Relaxed structures: P42/mnm TiO2(101) on P63/mmc SrAgP(10-12)

2 cells of TiO2(101) on 1 of SrAgP(10-12), with [010] along [1-210]; the film is strained by +2.8% and −4.2% in the plane and +0.7% along its normal. The learned potential PET-MAD placed the film on the substrate, for up to three pairs of terminations. DFT then relaxed up to 6 Å on each side of the interface, with the rest of the substrate held and the rest of the film rigid, and the same atoms of each slab alone.

The interface (16 Ag, 64 O, 16 P, 16 Sr and 32 Ti atoms), relaxed in r2SCAN+rVV10:
144
Lattice="4.394 0 0 0 11.2251 0 0 0 56" pbc="T T F"
Ag 2.199 1.333 7.483
P 0.003 6.691 7.506
Sr 2.199 4.588 7.652
Sr 4.393 9.913 7.897
P 0.003 1.975 8.131
Ag 2.2 7.655 8.135
Ag 0.002 3.762 10
P 2.199 9.411 10.083
Sr 2.196 1.386 10.618
Sr 0 6.971 10.553
P 2.198 4.546 11.03
Ag 0.003 10.215 11.061
P 0 0.702 12.887
Ag 2.197 6.314 12.887
Sr 0 3.938 13.353
Sr 2.197 9.55 13.353
Ag 2.197 1.562 13.819
P 0 7.174 13.819
P 2.197 3.282 15.684
Ag 0 8.894 15.684
Sr 0 0.905 16.151
Sr 2.197 6.518 16.151
Ag 0 4.142 16.617
P 2.197 9.754 16.617
Ag 2.197 0.249 18.481
P 0 5.861 18.481
Sr 2.197 3.485 18.948
Sr 0 9.098 18.948
P 0 1.109 19.414
Ag 2.197 6.721 19.414
Ag 0 2.829 21.279
P 2.197 8.441 21.279
Sr 2.197 0.453 21.745
Sr 0 6.065 21.745
P 2.197 3.689 22.211
Ag 0 9.302 22.211
P 0.029 11.025 24.053
Ag 2.18 5.373 24.155
Sr 4.338 3.038 24.513
Sr 2.209 8.614 24.523
Ag 2.251 0.642 24.991
P 4.383 6.258 24.977
P 1.992 2.524 26.665
Ag 4.382 7.953 26.837
Sr 0.256 11.146 27.37
Sr 1.747 5.577 27.556
P 2.271 8.841 27.636
Ag 4.062 3.043 27.688
O 0.569 4.258 29.428
O 0.333 6.913 29.367
O 0.198 1.371 29.499
O 0.3 9.903 29.541
Ti 1.399 8.524 29.916
Ti 1.299 2.79 30.355
Ti 3.901 5.66 30.424
Ti 3.747 0.033 30.483
O 2.347 1.206 31.03
O 2.78 3.979 30.977
O 2.451 6.751 30.965
O 2.656 9.622 31.056
O 0.504 8.214 31.903
O 0.524 2.657 31.968
O 0.274 5.422 32.023
O 0.2 11.061 32.05
Ti 1.516 6.823 32.676
Ti 3.655 9.409 32.679
Ti 1.549 1.082 32.806
Ti 3.55 3.934 32.771
O 2.733 2.403 33.541
O 2.418 5.216 33.527
O 2.724 8.005 33.542
O 2.408 10.832 33.549
O 0.2 3.855 34.439
O 0.567 6.673 34.434
O 0.197 9.467 34.436
O 0.559 1.067 34.455
Ti 3.686 2.361 35.255
Ti 1.49 5.168 35.254
Ti 3.686 7.973 35.255
Ti 1.49 10.781 35.254
O 2.775 0.808 36.038
O 2.398 3.615 36.037
O 2.775 6.42 36.038
O 2.398 9.228 36.037
O 0.202 2.263 36.974
O 0.576 5.069 36.974
O 0.202 7.876 36.974
O 0.576 10.682 36.974
Ti 3.686 0.713 37.758
Ti 1.49 3.521 37.757
Ti 3.686 6.326 37.758
Ti 1.49 9.133 37.757
O 2.398 1.968 38.54
O 2.775 4.772 38.541
O 2.398 7.58 38.54
O 2.775 10.385 38.541
O 0.202 0.616 39.477
O 0.576 3.421 39.477
O 0.202 6.228 39.477
O 0.576 9.034 39.477
Ti 1.49 1.873 40.26
Ti 3.686 4.678 40.261
Ti 1.49 7.485 40.26
Ti 3.686 10.29 40.261
O 2.398 0.32 41.043
O 2.775 3.125 41.043
O 2.398 5.933 41.043
O 2.775 8.737 41.043
O 0.576 1.774 41.98
O 0.202 4.58 41.98
O 0.576 7.386 41.98
O 0.202 10.193 41.98
Ti 1.49 0.225 42.763
Ti 3.686 3.03 42.764
Ti 1.49 5.837 42.763
Ti 3.686 8.643 42.764
O 2.771 1.547 43.566
O 2.4 4.354 43.567
O 2.771 7.16 43.566
O 2.4 9.966 43.567
O 0.542 0.196 44.481
O 0.237 3.002 44.48
O 0.542 5.809 44.481
O 0.237 8.615 44.48
Ti 3.796 1.513 45.305
Ti 1.377 4.32 45.303
Ti 3.796 7.125 45.305
Ti 1.377 9.932 45.303
O 2.444 2.775 46.032
O 2.728 5.58 46.033
O 2.444 8.388 46.032
O 2.728 11.193 46.033
O 0.21 1.427 46.998
O 0.568 4.232 47
O 0.21 7.039 46.998
O 0.568 9.845 47
Ti 1.726 2.644 47.691
Ti 3.445 5.449 47.693
Ti 1.726 8.257 47.691
Ti 3.445 11.061 47.693
O 2.454 1.177 48.52
O 2.719 3.982 48.52
O 2.454 6.789 48.52
O 2.719 9.594 48.52

The strained slab of P42/mnm TiO2(101) alone (64 O and 32 Ti atoms), relaxed in r2SCAN+rVV10:
96
Lattice="4.394 0 0 0 11.2251 0 0 0 33.6" pbc="T T F"
O 0.266 1.431 7.295
O 0.499 4.237 7.294
O 0.266 7.043 7.295
O 0.499 9.849 7.294
Ti 1.25 2.79 8.11
Ti 3.908 5.595 8.111
Ti 1.25 8.402 8.11
Ti 3.908 11.208 8.11
O 2.409 1.173 8.822
O 2.75 3.978 8.821
O 2.408 6.785 8.821
O 2.75 9.591 8.821
O 0.525 2.639 9.773
O 0.24 5.446 9.773
O 0.525 8.252 9.773
O 0.24 11.058 9.773
Ti 1.582 1.097 10.508
Ti 3.577 3.902 10.51
Ti 1.582 6.71 10.508
Ti 3.577 9.515 10.509
O 2.731 2.414 11.336
O 2.427 5.221 11.335
O 2.731 8.027 11.336
O 2.428 10.834 11.335
O 0.563 1.062 12.239
O 0.202 3.868 12.238
O 0.563 6.674 12.239
O 0.202 9.48 12.238
Ti 3.679 2.378 13.046
Ti 1.483 5.186 13.045
Ti 3.679 7.991 13.046
Ti 1.483 10.798 13.045
O 2.768 0.825 13.829
O 2.391 3.633 13.828
O 2.768 6.438 13.829
O 2.391 9.245 13.828
O 0.196 2.281 14.765
O 0.569 5.087 14.765
O 0.196 7.893 14.765
O 0.569 10.699 14.765
Ti 3.679 0.731 15.549
Ti 1.483 3.538 15.548
Ti 3.679 6.343 15.549
Ti 1.483 9.15 15.548
O 2.391 1.985 16.331
O 2.768 4.79 16.331
O 2.391 7.598 16.331
O 2.768 10.402 16.331
O 0.196 0.633 17.268
O 0.569 3.439 17.268
O 0.196 6.245 17.268
O 0.569 9.052 17.268
Ti 1.483 1.89 18.05
Ti 3.679 4.695 18.052
Ti 1.483 7.503 18.05
Ti 3.679 10.308 18.052
O 2.391 0.337 18.834
O 2.768 3.142 18.834
O 2.391 5.95 18.834
O 2.768 8.755 18.834
O 0.569 1.791 19.771
O 0.196 4.598 19.771
O 0.569 7.404 19.771
O 0.196 10.21 19.771
Ti 1.483 0.242 20.553
Ti 3.679 3.048 20.554
Ti 1.483 5.855 20.553
Ti 3.679 8.66 20.554
O 2.764 1.565 21.357
O 2.393 4.371 21.357
O 2.764 7.177 21.357
O 2.393 9.984 21.357
O 0.535 0.214 22.272
O 0.23 3.019 22.271
O 0.535 5.826 22.272
O 0.23 8.632 22.271
Ti 3.789 1.53 23.096
Ti 1.371 4.337 23.094
Ti 3.789 7.143 23.096
Ti 1.371 9.95 23.094
O 2.437 2.792 23.823
O 2.721 5.597 23.824
O 2.437 8.405 23.823
O 2.721 11.21 23.824
O 0.203 1.444 24.789
O 0.561 4.25 24.791
O 0.203 7.056 24.789
O 0.561 9.862 24.791
Ti 1.72 2.661 25.482
Ti 3.438 5.466 25.483
Ti 1.72 8.274 25.482
Ti 3.438 11.079 25.483
O 2.447 1.194 26.31
O 2.712 3.999 26.311
O 2.447 6.807 26.31
O 2.712 9.612 26.311
